Relaxed structures from a DFT study of these cases:
- As in place of one Sc atom in the top plane of the Sc-terminated ScSi(010) surface; axes c < a < b
- As in place of one Sc atom 2.6 Å below the Sc-terminated ScSi(010) surface; axes c < a < b
- As in place of one Sc atom 4.8 Å below the Sc-terminated ScSi(010) surface; axes c < a < b

They can include metastable forms, forms that only their symmetry keeps from distorting, and reference structures, such as a clean host or a free molecule. Many lattices were held, and may come from another functional. Learned potentials proposed many of the starting structures, and made any amorphous part.

A slab (1 As, 23 Sc and 24 Si atoms), relaxed in rev-vdW-DF2 with the first 16 atoms held:
48
Lattice="7.9506 0 0 -3.9753 7.3165 0 0 0 26.1" pbc="T T F"
Sc 1.988 2.744 5.5
Sc 5.963 2.744 5.5
Sc -1.988 6.402 5.5
Sc 1.988 6.402 5.5
Si 0 0.915 6.062
Si 3.975 0.915 6.062
Si 0 4.573 6.062
Si 3.975 4.573 6.062
Si 0 2.744 7.682
Si 3.975 2.744 7.682
Si 0 6.402 7.682
Si 3.975 6.402 7.682
Sc 1.988 0.915 8.244
Sc 5.963 0.915 8.244
Sc -1.988 4.573 8.244
Sc 1.988 4.573 8.244
Sc -0.002 2.744 10.432
Sc 3.973 2.744 10.432
Sc -0.002 6.401 10.43
Sc 3.973 6.401 10.43
Si 1.985 0.915 11.005
Si 5.961 0.915 10.99
Si -1.99 4.572 10.997
Si 1.985 4.57 11.001
Si 1.985 2.744 12.627
Si 5.96 2.744 12.601
Si -1.991 6.397 12.612
Si 1.985 6.403 12.596
Sc 0.001 0.912 13.18
Sc 3.968 0.911 13.18
Sc -0.001 4.572 13.188
Sc 3.97 4.572 13.188
Sc 5.959 2.734 15.328
Sc 1.983 6.43 15.329
Sc 1.983 2.73 15.42
Sc -1.992 6.402 15.386
Si -0.003 0.917 15.913
Si 3.969 0.917 15.912
Si 0.018 4.59 15.952
Si 3.949 4.59 15.952
Si -0.109 6.463 17.549
Si 4.074 6.462 17.549
Si -0.027 2.73 17.568
Si 3.994 2.731 17.567
Sc 5.958 0.886 17.99
Sc -1.992 4.558 18.039
Sc 1.983 4.778 18.023
As 1.984 2.3 18.898

A slab (1 As, 23 Sc and 24 Si atoms), relaxed in rev-vdW-DF2 with the first 16 atoms held:
48
Lattice="7.9506 0 0 -3.9753 7.3165 0 0 0 26.1" pbc="T T F"
Sc 1.988 2.744 5.5
Sc 5.963 2.744 5.5
Sc -1.988 6.402 5.5
Sc 1.988 6.402 5.5
Si 0 0.915 6.062
Si 3.975 0.915 6.062
Si 0 4.573 6.062
Si 3.975 4.573 6.062
Si 0 2.744 7.682
Si 3.975 2.744 7.682
Si 0 6.402 7.682
Si 3.975 6.402 7.682
Sc 1.988 0.915 8.244
Sc 5.963 0.915 8.244
Sc -1.988 4.573 8.244
Sc 1.988 4.573 8.244
Sc -0.002 2.743 10.432
Sc 3.975 2.744 10.43
Sc -0.001 6.4 10.43
Sc 3.973 6.401 10.432
Si 1.989 0.914 10.995
Si 5.956 0.914 10.996
Si -1.988 4.57 11
Si 1.987 4.574 11
Si 1.99 2.743 12.609
Si 5.957 2.743 12.612
Si -1.985 6.402 12.609
Si 1.982 6.402 12.612
Sc -0.004 0.914 13.157
Sc 3.973 0.914 13.194
Sc -0.001 4.567 13.182
Sc 3.974 4.577 13.182
Sc 1.989 2.736 15.384
Sc 5.975 2.724 15.384
Sc -1.986 6.409 15.384
Sc 2 6.42 15.384
Si 0.02 0.914 15.876
Si 0.013 4.59 15.919
Si 3.988 4.555 15.919
Si 3.958 0.914 15.976
Si 3.901 2.766 17.54
Si -0.074 6.378 17.54
Si 0.103 2.659 17.579
Si 4.077 6.485 17.578
Sc -1.983 4.513 18.026
Sc 1.992 4.632 18.026
Sc 5.899 0.914 18.06
As 0.176 0.913 19.41

A slab (1 As, 23 Sc and 24 Si atoms), relaxed in rev-vdW-DF2 with the first 16 atoms held:
48
Lattice="7.9506 0 0 -3.9753 7.3165 0 0 0 26.1" pbc="T T F"
Sc 1.988 2.744 5.5
Sc 5.963 2.744 5.5
Sc -1.988 6.402 5.5
Sc 1.988 6.402 5.5
Si 0 0.915 6.062
Si 3.975 0.915 6.062
Si 0 4.573 6.062
Si 3.975 4.573 6.062
Si 0 2.744 7.682
Si 3.975 2.744 7.682
Si 0 6.402 7.682
Si 3.975 6.402 7.682
Sc 1.988 0.915 8.244
Sc 5.963 0.915 8.244
Sc -1.988 4.573 8.244
Sc 1.988 4.573 8.244
Sc -0.002 2.743 10.435
Sc 3.974 2.746 10.435
Sc -0.001 6.403 10.433
Sc 3.972 6.403 10.433
Si 1.985 0.918 10.999
Si 5.962 0.917 10.995
Si -1.99 4.57 10.996
Si 1.986 4.573 10.999
Si 1.985 2.745 12.62
Si 5.961 2.744 12.61
Si -1.994 6.403 12.602
Si 1.989 6.403 12.605
Sc -0.002 0.908 13.195
Sc 3.972 0.913 13.183
Sc -0.005 4.579 13.181
Sc 3.975 4.579 13.187
Sc 1.985 2.729 15.398
Sc 5.963 2.737 15.359
Sc -2.014 6.416 15.36
Sc 1.996 6.408 15.35
Si 3.978 0.978 15.911
Si -0.004 4.526 15.912
Si -0.011 0.917 15.971
Si 3.987 4.566 15.959
Si -0.11 6.439 17.307
Si 0.03 2.709 17.56
Si 3.958 2.769 17.579
Si 4.034 6.401 17.55
Sc 5.882 0.801 18.126
Sc -1.895 4.6 18.136
Sc 1.936 4.648 18.081
As 0.242 6.213 19.587

A slab (1 As, 23 Sc and 24 Si atoms), relaxed in rev-vdW-DF2 with the first 16 atoms held:
48
Lattice="7.9506 0 0 -3.9753 7.3165 0 0 0 26.1" pbc="T T F"
Sc 1.988 2.744 5.5
Sc 5.963 2.744 5.5
Sc -1.988 6.402 5.5
Sc 1.988 6.402 5.5
Si 0 0.915 6.062
Si 3.975 0.915 6.062
Si 0 4.573 6.062
Si 3.975 4.573 6.062
Si 0 2.744 7.682
Si 3.975 2.744 7.682
Si 0 6.402 7.682
Si 3.975 6.402 7.682
Sc 1.988 0.915 8.244
Sc 5.963 0.915 8.244
Sc -1.988 4.573 8.244
Sc 1.988 4.573 8.244
Sc -0.021 2.745 10.421
Sc 3.992 2.745 10.421
Sc -0.002 6.403 10.438
Sc 3.973 6.403 10.438
Si 1.985 0.855 10.955
Si 5.961 0.92 11.023
Si -1.99 4.569 11.022
Si 1.985 4.634 10.955
Si 1.986 2.745 12.352
Si 5.961 2.745 12.65
Si -1.99 6.383 12.643
Si 1.986 6.423 12.644
Sc 0.042 0.945 13.227
Sc 3.929 0.946 13.227
Sc 0.042 4.544 13.227
Sc 3.929 4.544 13.226
As 1.985 2.745 14.692
Sc 5.96 2.744 15.418
Sc -1.99 6.382 15.426
Sc 1.985 6.422 15.427
Si 0.011 0.903 16.028
Si 3.959 0.904 16.028
Si 0.012 4.584 16.028
Si 3.958 4.584 16.028
Si -0.017 2.744 17.65
Si 3.988 2.744 17.651
Si -0.002 6.402 17.675
Si 3.973 6.402 17.676
Sc 1.985 0.963 18
Sc 1.985 4.525 18
Sc 5.96 0.905 18.1
Sc -1.99 4.584 18.099

A slab (1 As, 23 Sc and 24 Si atoms), relaxed in rev-vdW-DF2 with the first 16 atoms held:
48
Lattice="7.9506 0 0 -3.9753 7.3165 0 0 0 26.1" pbc="T T F"
Sc 1.988 2.744 5.5
Sc 5.963 2.744 5.5
Sc -1.988 6.402 5.5
Sc 1.988 6.402 5.5
Si 0 0.915 6.062
Si 3.975 0.915 6.062
Si 0 4.573 6.062
Si 3.975 4.573 6.062
Si 0 2.744 7.682
Si 3.975 2.744 7.682
Si 0 6.402 7.682
Si 3.975 6.402 7.682
Sc 1.988 0.915 8.244
Sc 5.963 0.915 8.244
Sc -1.988 4.573 8.244
Sc 1.988 4.573 8.244
Sc 3.973 2.746 10.411
Sc -0.002 2.77 10.446
Sc -0.002 6.375 10.446
Sc 3.973 6.4 10.411
Si 1.985 0.915 10.992
Si 5.961 0.914 10.993
Si -1.995 4.572 10.996
Si 1.99 4.572 10.995
Si 1.954 2.743 12.569
Si 5.99 2.742 12.57
Si -1.961 6.403 12.569
Si 1.954 6.403 12.57
Sc -0.003 0.872 13.17
Sc 3.972 0.957 13.17
Sc 3.972 4.573 13.168
As -0.004 4.576 13.926
Sc 1.927 2.788 15.383
Sc 6.017 2.788 15.383
Sc -1.935 6.364 15.383
Sc 1.928 6.364 15.383
Si -0.004 0.903 15.939
Si 3.971 0.931 15.939
Si 3.972 4.576 15.929
Si -0.003 4.577 16.277
Si 3.971 2.748 17.605
Si 3.972 6.405 17.607
Si -0.004 2.703 17.762
Si -0.004 6.45 17.763
Sc 1.983 0.918 18.025
Sc 5.959 0.918 18.024
Sc -2.031 4.576 18.084
Sc 2.024 4.576 18.084
